Relaxed structures: amorphous Ta71Ti21Ge8 oxide

A learned potential made each cell by melting and quenching, and DFT then relaxed it at 0 K.

A cell of the glass, with its volume free (Ge2O71Ta22Ti6), relaxed in r2SCAN+rVV10:
101
Lattice="11.1401 0 0 0 11.1401 0 0 0 11.1401" pbc="T T T"
O 5.974 6.591 0.244
O 8.442 5.017 0.402
Ti 0.435 2.196 0.508
O 9.899 2.727 0.547
Ta 8.049 3.227 0.497
O 4.49 10.353 0.56
O 1.011 4.333 1.032
Ge 6.65 8.013 1.027
O 10.047 10.219 1.425
O 8.279 7.363 1.483
O 10.349 6.016 1.839
O 0.719 1.637 2.175
O 7.778 2.478 2.183
O 5.572 8.546 2.306
O 1.892 6.603 2.361
Ta 4.323 10.476 2.421
O 5.585 0.826 2.467
O 2.963 0.598 2.847
Ta 0.797 5.154 2.8
O 2.683 3.658 2.88
O 3.036 8.993 2.895
Ti 9.316 9.894 3.086
O 4.258 5.916 3.188
O 7.599 9.723 3.199
Ta 8.999 6.533 3.251
Ti 6.577 1.913 3.456
Ta 1.916 1.974 3.573
O 5.674 3.488 3.811
Ta 2.951 7.395 3.796
O 0.313 3.579 3.904
O 8.74 4.73 3.878
O 7.284 7.073 3.864
O 9.854 8.266 3.863
O 9.783 0.128 4.126
Ta 4.051 4.362 4.142
O 5.059 10.133 4.19
O 10.743 6.061 4.295
Ta 6.223 8.651 4.316
O 2.149 5.354 4.627
O 7.183 1.07 4.931
O 3.481 2.404 4.939
O 4.573 7.623 4.942
O 1.109 1.057 5.024
O 1.52 7.82 5.01
Ta 9.982 4.147 5.284
O 9.951 2.337 5.699
Ta 10.865 7.771 5.742
Ta 10.643 0.423 5.79
O 7.072 9.409 5.838
O 4.138 4.995 6.032
O 10.85 9.633 5.981
O 9.108 7.009 6.14
O 3.001 10.988 6.315
O 0.194 4.947 6.424
Ti 1.994 5.044 6.547
Ta 7 0.025 6.596
O 5.247 0.681 6.648
O 8.662 4.442 6.685
O 6.509 6.491 6.737
Ta 3.587 1.655 6.758
O 2.027 3.092 6.785
O 8.967 0.187 6.916
Ta 4.653 6.695 7.029
O 4.624 8.579 7.238
O 2.589 6.605 7.326
Ti 8.153 6.006 7.373
Ge 3.466 9.839 7.525
O 0.006 7.376 7.606
O 0.027 1.011 7.666
O 7.47 1.924 7.67
O 4.71 2.768 7.932
O 1.949 9.112 7.889
O 2.557 1.294 8.397
O 6.699 10.503 8.419
Ta 9.263 1.45 8.481
Ta 1.174 2.562 8.467
O 1.665 4.565 8.651
O 6.623 4.581 8.813
O 4.792 6.256 8.827
O 10.408 2.93 8.874
Ta 1.327 7.716 8.929
Ta 6.282 2.74 8.999
O 4.026 10.283 9.115
O 8.724 6.317 9.153
O 9.333 11.06 9.584
O 8.122 2.26 9.942
O 2.505 6.78 10.056
Ta 5.613 10.526 10.052
O 5.721 1.226 10.153
O 0.807 9.022 10.21
O 1.652 2.893 10.339
Ti 5.419 5.312 10.289
O 0.129 6.179 10.306
Ta 1.925 4.974 10.523
O 9.526 8.406 10.631
O 0.427 0.594 10.778
O 3.743 4.687 10.848
Ta 9.5 6.548 10.848
Ta 10.497 10.114 10.765
O 6.197 3.585 10.957
O 6.81 9.261 10.956

A cell of the glass, with its volume free (Ge3O68Ta20Ti6), relaxed in r2SCAN+rVV10:
97
Lattice="10.945 0 0 0 10.945 0 0 0 10.945" pbc="T T T"
Ge 7.332 4.721 0.053
Ta 7.525 8.954 0.107
O 9.251 8.114 0.18
Ti 2.205 9.896 0.158
O 5.632 4.416 0.298
O 2.813 3.848 0.578
O 0.146 3.329 0.787
O 2.586 8.19 0.911
O 9.458 1.114 1.037
O 7.25 10.536 1.142
O 1.886 0.4 1.254
O 1.073 5.693 1.296
O 6.92 7.764 1.474
Ti 5.506 0.713 1.572
Ta 4.403 4.048 1.64
O 7.911 5.173 1.639
O 4.446 2.127 1.675
O 4.435 10.279 2.053
O 3.71 5.768 2.15
Ta 2.272 7.034 2.318
Ta 8.548 0.363 2.602
Ti 0.434 4.125 2.632
Ge 7.512 6.58 2.617
Ti 1.104 0.664 2.819
O 10.54 10.42 2.755
O 6.845 1.35 2.908
O 0.675 7.945 2.917
O 1.089 2.495 3.168
O 9.038 7.055 3.315
O 5.368 3.884 3.361
O 9.826 3.952 3.424
O 8.332 9.623 3.382
O 3.323 8.156 3.596
Ta 10.032 8.639 3.595
O 1.236 5.384 3.798
O 9.349 1.433 3.911
O 6.359 6.348 3.904
Ta 3.929 9.92 3.925
O 2.159 10.705 3.928
O 4.444 1.111 4.095
Ti 5.724 2.2 4.425
O 5.861 9.717 4.394
O 3.452 4.949 4.671
Ta 9.614 2.907 5.127
Ta 5.227 5.358 5.102
O 7.87 3.41 5.344
O 10.338 8.663 5.409
Ta 1.791 4.779 5.621
O -0.001 4.064 5.822
O 6.344 1.219 5.894
O 2.177 2.861 5.89
O 5.46 3.634 5.888
O 4.005 10.061 5.934
Ta 6.163 10.266 6.164
O 4.408 6.545 6.336
O 9.783 1.504 6.511
O 8.049 10.219 6.548
O 1.689 6.581 6.584
O 6.731 5.7 6.764
O 10.163 6.31 6.805
O 1.711 9.166 6.818
Ta 0.257 7.972 6.979
O 6.058 8.5 7.018
Ti 7.101 3.943 7.054
O 2.801 4.568 7.423
O 2.037 0.691 7.621
O 8.82 4.182 7.74
Ta 3.145 10.055 7.722
Ta 9.151 0.249 7.789
Ta 2.365 2.554 7.769
O 10.386 9.647 7.94
O 5.134 10.84 7.908
Ta 3.403 6.379 8.018
Ta 6.502 7.208 8.234
O 8.364 7.483 8.181
O 3.418 8.231 8.34
O 7.557 1.061 8.435
O 4.031 2.277 8.488
O 6.326 3.308 8.542
Ta 9.423 5.818 8.476
Ta 5.759 1.492 8.889
O 5.035 6.069 8.882
O 10.853 7.455 8.914
O 10.132 1.365 9.206
O 1.336 3.185 9.229
O 2.261 5.951 9.582
O 8.655 9.982 9.645
O 7.668 5.79 9.671
Ge 10.136 8.927 9.724
O 3.154 10.392 9.691
O 6.286 8.42 9.765
O 10.437 4.963 9.85
O 0.555 9.677 10.506
Ta 1.361 4.67 10.561
O 5.675 1.033 10.652
Ta 9.814 2.39 10.697
O 8.131 3.188 10.683

A cell of the glass, with its volume free (Ge2O73Ta22Ti7), relaxed in r2SCAN+rVV10:
104
Lattice="11.4846 0 0 0 11.4846 0 0 0 11.4846" pbc="T T T"
Ta 0.5 9.802 0.117
O 8.056 8.185 0.386
O 1.19 7.965 0.502
O 3.902 0.31 0.588
Ta 11.028 4.61 0.584
O 10.376 6.473 0.551
O 3.379 6.285 0.781
O 4.342 8.881 0.952
Ta 5.196 10.521 0.963
O 10.319 9.542 1.146
O 11.372 2.746 1.174
O 9.291 4.032 1.361
Ti 4.161 4.825 1.456
Ta 9.454 7.693 1.616
O 7.041 10.53 1.748
Ta 8.955 10.965 1.773
O 8.378 1.35 1.91
O 1.224 10.26 2.018
Ta 9.844 2.469 2.285
O 0.348 5.152 2.277
O 3.018 3.768 2.448
O 5.575 5.427 2.412
O 8.328 6.446 2.442
O 10.576 0.437 2.527
O 11.026 7.699 2.921
O 8.76 9.176 2.949
O 5.047 10.905 2.918
O 6.192 8.198 2.969
Ge 6.717 6.525 3.137
O 1.453 1.55 3.515
Ta 0.782 11.275 3.456
O 2.357 6.493 3.557
Ti 6.721 9.839 3.587
Ta 0.416 6.331 3.733
Ti 2.641 2.997 4.007
O 9.953 2.931 4.1
O 4.044 1.823 4.2
O 8.122 11.005 4.215
O 2.473 10.628 4.347
O 11.05 10.334 4.633
Ta 4.086 11.471 4.569
O 7.107 6.002 4.75
O 10.611 5.404 4.761
O 4.625 7.418 5.011
Ta 9.319 9.636 4.977
O 3.527 4.416 5.077
O 5.505 10.199 5.115
O 1.062 3.532 5.218
O 9.585 7.728 5.205
Ta 3.198 6.212 5.262
O 7.369 8.683 5.313
Ta 10.802 3.721 5.689
O 1.281 6.725 5.718
Ta 8.168 6.819 6.132
Ti 5.614 8.566 6.057
O 3.995 0.227 6.451
O 1.283 0.396 6.615
O 10.436 2.024 6.603
O 8.605 5.05 6.68
O 9.13 9.964 6.79
O 3.311 6.651 7.191
O 6.438 7.105 7.193
Ti 1.417 7.495 7.442
O 11.365 8.511 7.378
O 2.286 9.177 7.461
O 10.893 4.572 7.552
O 4.812 8.947 7.593
Ta 2.756 10.939 7.663
Ta 11.453 1.009 7.851
O 9.186 7.207 7.875
O 7.541 0.499 8.399
Ta 9.987 9.242 8.392
Ta 4.823 7.134 8.528
O 2.584 4.14 8.555
Ta 9.146 5.189 8.612
O 10.297 11.201 8.559
O 5.263 2.549 8.676
O 0.92 6.34 8.722
O 8.183 3.595 8.781
O 0.353 2.532 8.898
O 4.978 5.298 8.943
O 1.447 0.129 8.974
Ti 7.055 2.139 8.952
Ta 0.786 4.432 9.117
O 3.817 11.283 9.212
O 8.223 9.225 9.381
Ta 4.12 3.664 9.599
O 3.279 7.507 9.658
O 8.101 6.154 9.907
O 5.871 7.752 10.01
O 11.04 9.208 10.032
O 10.39 4.673 10.053
Ti 7.613 11.232 10.103
Ge 7.589 7.793 10.25
O 2.949 2.238 10.331
Ta 2.595 0.435 10.602
O 7.134 1.514 10.593
O 6.105 10.482 10.791
O 2.4 9.815 10.896
O 1.182 4.56 10.98
O 0.809 0.194 11.378
O 4.663 4.007 11.397
O 8.929 11.188 11.387
Ta 2.969 7.948 11.451

A cell of the glass, with its volume free (Ge3O68Ta20Ti6), relaxed in r2SCAN+rVV10:
97
Lattice="10.701 0 0 0 10.701 0 0 0 10.701" pbc="T T T"
O 3.661 3.869 0.061
O 0.476 1.864 0.182
O 0.555 9.935 0.22
O 5.556 0.065 0.287
O 8.575 10.265 0.447
Ta 7.941 3.786 0.521
Ta 2.881 5.545 0.45
O 9.495 5.422 0.619
O 6.325 2.807 0.956
O 7.901 7.731 0.967
Ta 6.188 6.827 1.064
O 4.333 6.064 1.429
O 6.968 5.179 1.482
Ta 0.239 4.565 1.607
O 1.428 6.214 1.646
O 2.749 8.998 1.576
O 9.452 3.282 1.83
O 1.817 3.417 1.818
Ti 8.831 9.076 1.868
Ti 1.177 9.927 2.02
O 10.456 8.201 2.106
O 5.482 8.213 2.194
O 1.89 0.811 2.416
O 10.105 0.1 2.53
O 7.718 1.34 2.498
O 4.056 2.106 2.505
Ta 5.908 2.127 2.708
Ge 3.899 8.564 2.835
Ta 9.358 1.679 3.291
Ti 0.927 7.276 3.321
O 7.845 9.275 3.429
Ta 2.422 2.291 3.512
O 0.074 5.298 3.455
O 3.025 7.123 3.451
O 6.109 3.672 3.641
O 0.458 2.565 3.838
O 1.361 9.075 3.791
O 7.782 6.024 3.859
O 4.147 9.799 4.009
O 5.963 0.804 4.229
O 2.846 4.148 4.204
O 8.79 3.326 4.344
Ge 6.497 5.087 4.631
O 5.031 6.044 4.57
O 10.087 7.912 4.69
Ti 7.302 10.308 4.811
O 8.797 0.794 4.907
O 2.9 1.356 5.035
Ta 10.329 4.106 5.033
Ta 3.181 5.802 4.997
Ge 8.742 6.889 5.086
O 1.529 6.857 5.212
Ta 4.244 0.074 5.707
Ta 1.051 8.909 5.809
O 9.477 5.519 5.924
O 7.451 7.561 5.975
O 2.795 9.485 6.088
O 5.909 9.784 6.093
O 0.134 10.505 6.087
O 6.71 4.442 6.217
O 5.034 1.984 6.307
O 1.199 4.291 6.312
O 10.28 2.571 6.359
O 8.273 9.871 6.562
O 3.539 5.748 6.841
Ta 9.362 0.806 7.044
O 7.811 1.971 6.953
Ta 6.208 2.885 7.33
O 5.478 7.505 7.495
O 0.872 8.147 7.542
Ta 7.034 8.65 7.548
O 4.009 0.197 7.698
Ta 0.498 3.508 7.88
O 5.334 4.357 8.414
O 10.266 5.078 8.432
Ta 4.67 6.07 8.378
O 10.144 1.988 8.562
O 8.216 7.536 8.615
O 0.09 10.338 8.612
O 2.062 2.871 8.696
O 8.443 0.203 8.768
O 6.102 9.706 8.888
O 6.061 1.782 8.963
Ti 1.036 8.841 9.229
Ta 4.255 10.381 9.445
Ta 9.301 6.249 9.524
O 3.104 6.357 9.494
O 2.909 9.076 9.466
O 7.903 4.706 9.591
O 0.01 7.422 9.919
O 5.724 6.765 9.977
Ta 9.962 0.577 10.133
Ti 6.991 0.679 10.05
O 3.208 1.024 10.33
O 8.431 2.006 10.513
O 1.133 4.496 10.52
Ta 2.238 2.579 10.597

A cell of the glass, with its volume free (Ge2O71Ta22Ti6), relaxed in r2SCAN+rVV10:
101
Lattice="11.0442 0 0 0 11.0442 0 0 0 11.0442" pbc="T T T"
Ge 0.406 10.388 0.081
O 9.065 2.586 0.226
O 6.08 6.873 0.176
O 1.566 4.277 0.483
O 4.538 0.647 0.698
Ta 6.196 1.509 0.691
O 2.046 10.076 0.733
O 1.559 7.035 1.113
O 4.034 8.743 1.154
Ta 8.419 4.144 1.276
O 10.38 10.706 1.403
O 6.765 3.203 1.452
O 4.031 5.464 1.618
Ta 4.952 7.129 1.607
Ti 2.132 8.518 2.024
O 10.248 4.038 2.13
Ta 2.265 4.978 2.066
O 6.809 0.548 2.282
O 2.627 3.307 2.768
O 8.03 5.239 2.804
O 6.14 7.351 2.956
O 0.817 9.225 3.019
O 3.251 7.522 3.143
O 0.798 1.453 3.197
O 9.388 1.479 3.202
Ta 10.683 10.745 3.301
Ta 10.541 2.923 3.58
O 1.465 5.517 3.758
O 8.971 10.162 3.756
Ta 7.653 0.611 3.971
O 5.842 4.683 4.039
Ti 7.119 6.177 4.046
O 7.097 2.396 4.223
O 4.458 2.009 4.343
O 8.461 7.521 4.292
O 2.628 0.151 4.378
Ta 2.545 2.032 4.358
O 4.654 9.268 4.732
O 0.921 3.249 4.895
O 9.421 3.528 4.97
Ti 3.567 7.887 4.987
Ta 5.631 3.287 5.152
O 0.187 10.813 5.221
O 6.452 10.953 5.216
O 5.002 6.642 5.299
O 3.347 3.923 5.405
Ta 1.829 4.922 5.61
O 2.125 8.818 5.687
O 8.953 0.922 5.806
Ge 1.955 10.531 5.936
O 7.465 5.973 6.011
O 10.366 6.69 6.138
Ta 8.658 7.685 6.116
O 2.574 6.539 6.203
O 2.225 1.706 6.323
O 6.766 8.336 6.386
Ta 5.439 9.85 6.397
O 7.027 2.709 6.59
Ta 8.953 2.69 6.646
O 9.359 9.339 6.718
O 5.51 4.438 6.808
O 3.754 10.8 6.857
Ta 5.73 6.461 7.029
Ti 10.258 10.937 6.973
O 4.342 8.227 7.115
O 9.481 4.389 7.439
O 1.071 4.78 7.419
O 1.004 10.693 7.491
O 10.364 1.79 7.634
O 4.831 2.157 7.673
Ta 10.484 5.906 7.858
O 6.535 10.571 7.872
Ta 3.162 1.481 7.968
Ta 2.911 7.291 8.149
O 4.222 5.953 8.189
O 8.832 6.918 8.232
O 0.929 7.412 8.248
Ta 6.346 3.325 8.421
O 6.262 7.549 8.639
O 8.136 2.536 8.667
O 6.807 5.104 8.852
O 9.172 11.013 8.878
O 2.558 2.975 9.008
O 3.157 0.28 9.436
Ta 7.495 10.175 9.433
O 10.939 3.364 9.549
O 3.068 8.578 9.58
Ta 9.823 1.885 9.675
Ti 1.489 4.264 9.68
O 2.337 6.027 9.711
Ta 7.483 6.797 9.796
O 10.806 5.882 9.868
O 5.824 2.607 10.088
O 0.277 0.811 10.223
Ti 0.893 7.22 10.241
O 8.139 8.57 10.225
O 5.615 9.794 10.155
O 0.05 8.83 10.44
O 7.447 0.511 10.72
Ta 3.882 10.1 10.666
O 8.342 5.429 11.014

A cell of the glass, with its volume free (Ge2O73Ta22Ti7), relaxed in r2SCAN+rVV10:
104
Lattice="11.2242 0 0 0 11.2242 0 0 0 11.2242" pbc="T T T"
O 5.673 0.494 0.141
O 7.388 9.639 0.085
O 1.915 9.99 0.207
O 5.79 5.914 0.831
O 9.074 1.082 0.866
Ta 4.513 1.803 0.927
Ta 0.788 3.931 0.882
O 4.571 9.321 0.876
O 4.224 3.688 0.989
O 10.076 3.724 1.167
O 2.963 1.017 1.377
Ta 2.775 8.734 1.359
Ge 7.156 4.98 1.462
O 7.715 3.241 1.73
O 0.844 2.299 1.931
O 3.631 7.066 1.948
O 9.617 9.443 1.859
Ta 4.284 5.326 1.978
O 2.021 4.836 2.069
O 1.063 8.221 2.21
Ti 9.296 0.105 2.441
O 0.275 10.987 2.397
O 5.329 1.555 2.629
O 8.326 5.569 2.727
O 2.84 10.091 2.788
O 7.56 11.026 2.814
Ta 1.671 0.916 2.94
O 5.937 4.771 2.945
Ta 9.334 3.618 3.113
O 9.53 1.812 3.395
Ta 11.154 9.151 3.381
O 2.578 2.755 3.688
O 11.068 4.344 3.689
Ti 6.208 0.441 3.775
O 3.695 5.156 3.875
Ta 1.78 4.412 4.083
O 10.432 7.603 4.257
O 9.879 10.566 4.27
O 3.024 0.538 4.537
O 8.03 3.733 4.539
Ta 7.075 5.567 4.471
O 3.369 7.934 4.476
O 5.242 10.247 4.488
O 0.623 1.187 4.588
O 5.767 6.939 4.586
O 1.204 9.575 4.709
Ta 3.404 9.836 4.687
O 7.009 1.373 5.106
Ti 4.07 6.508 5.199
O 8.45 6.231 5.516
Ti 3.026 2.057 5.625
O 4.684 2.625 5.563
O 2.108 5.758 5.558
Ta 10.426 0.613 5.724
O 1.673 3.424 5.804
O 6.057 4.724 5.864
Ta 10.142 7.046 6.036
Ta 6.578 2.874 6.187
O 10.196 2.311 6.527
O 0.599 7.803 6.563
O 3.064 9.712 6.564
O 10.796 5.177 6.664
O 9.195 8.441 6.737
O 8.792 11.183 6.707
O 0.245 10.886 6.939
Ti 1.314 9.386 7.013
O 4.268 6.718 7.068
O 6.545 8.708 7.165
O 8.074 3.551 7.302
Ta 1.628 4.859 7.29
O 2.81 1.522 7.361
O 5.928 2.001 7.72
Ta 8.068 9.82 7.737
Ta 9.873 3.726 7.849
O 3.089 4.074 8.143
Ta 5.692 7.359 8.098
O 0.669 3.436 8.262
O 1.449 6.315 8.465
O 6.957 6.156 8.745
O 9.607 5.525 8.81
O 1.232 9.069 8.853
O 7.004 10.889 8.93
Ta 2.419 2.357 9.044
O 8.918 9.054 9.169
Ti 5.731 1.111 9.275
O 4.616 10.816 9.332
O 1.394 0.818 9.51
O 9.655 2.892 9.595
O 5.216 8.197 9.642
Ge 8.328 5.987 9.876
O 4.077 2.062 10.022
Ta 1.033 7.094 10.133
Ti 0.802 10.439 10.1
O 7.016 2.208 10.27
O 10.305 10.626 10.599
O 1.73 3.225 10.714
Ta 5.606 9.856 10.673
O 10.956 8.203 10.833
O 2.594 7.517 10.945
O 7.943 4.675 11.013
O 8.535 7.239 11.042
Ta 8.569 2.635 11.148
O 0.488 5.579 11.092
Ta 9.221 9.09 11.149
